Relaxed surfaces of Ca2SnO4 (Pbam)

Miller indices refer to the conventional cell with roughly a = 5.8 Å, b = 9.7 Å, c = 3.3 Å. A slab's termination, or an adsorbate's site, needn't be the most stable one. Unless it was free, the lattice is the bulk crystal's, which may come from another functional.

A (111) slab (24 Ca, 48 O and 12 Sn atoms), relaxed in r2SCAN+rVV10 with the first 28 atoms held:
84
Lattice="6.5938 0 0 1.6107 10.0719 0 0 0 30.4032" pbc="T T F"
O 4.382 0.562 12.947
O 0.404 2.012 12.969
Ca 5.512 5.654 13.157
O 4.506 7.952 13.234
Ca 2.114 0.506 13.54
O 3.244 5.382 13.686
Sn 5.059 2.247 13.842
Sn 2.567 7.283 13.842
O 1.89 9.184 13.998
Ca 1.41 3.988 14.144
O 7.222 6.613 14.45
Ca 6.216 8.911 14.528
O 3.119 2.482 14.716
O 5.736 3.932 14.737
O 5.387 1.215 15.688
O 4.382 9.837 15.666
Ca 3.902 4.857 15.875
O 2.896 7.155 15.953
Ca 2.114 9.781 16.259
O 1.634 4.585 16.405
Sn 3.448 1.45 16.561
Sn 7.55 6.486 16.561
O 6.873 8.387 16.717
Ca 6.393 3.191 16.863
O 5.611 5.816 17.169
Ca 4.605 8.114 17.247
O 1.509 1.685 17.434
O 4.125 3.135 17.456
O 0.919 2.324 7.535
Ca 2.039 7.462 7.795
O 3.74 3.688 7.884
Ca 5.303 2.093 7.997
O 7.743 9.482 7.982
O 6.442 7.025 8.17
Sn 1.842 3.724 8.53
O 3.564 0.656 8.57
Sn 5.911 8.907 8.625
Ca 4.722 5.552 8.685
Ca 1.295 0.519 8.929
O 3.917 8.16 8.94
O 2.321 5.629 9.132
O 6.458 4.189 9.381
O 5.995 1.406 10.2
O 2.054 2.82 10.376
Ca 7.115 6.386 10.436
O 6.133 8.68 10.646
Ca 3.746 1.333 10.828
O 4.834 6.165 10.946
Sn 6.657 3.065 11.137
Sn 4.152 8.062 11.132
O 3.515 9.969 11.224
Ca 3.029 4.803 11.428
O 2.24 7.388 11.718
Ca 7.862 9.745 11.787
O 4.729 3.302 12.02
O 0.765 4.743 12.053
O 3.778 0.395 18.383
O 2.759 9.026 18.351
Ca 2.255 4.024 18.616
O 1.284 6.381 18.686
Ca 7.088 8.966 18.976
O 6.602 3.8 19.18
Sn 1.85 0.631 19.266
Sn 5.965 5.707 19.272
O 5.284 7.604 19.457
Ca 4.761 2.364 19.575
O 3.985 5.088 19.757
O 6.452 0.877 20.027
Ca 3.002 7.382 19.968
O 2.511 2.291 20.204
O 3.66 9.58 21.022
O 7.796 8.14 21.271
Ca 0.618 3.178 21.474
O 6.201 5.609 21.463
Ca 5.395 8.216 21.718
O 4.942 3.04 21.833
Sn 4.206 4.862 21.778
Sn 1.681 10.045 21.874
O 3.676 6.744 22.233
Ca 3.203 1.604 22.406
O 2.374 4.286 22.421
O 4.767 0.009 22.519
Ca 1.485 6.307 22.608
O 0.994 1.373 22.869
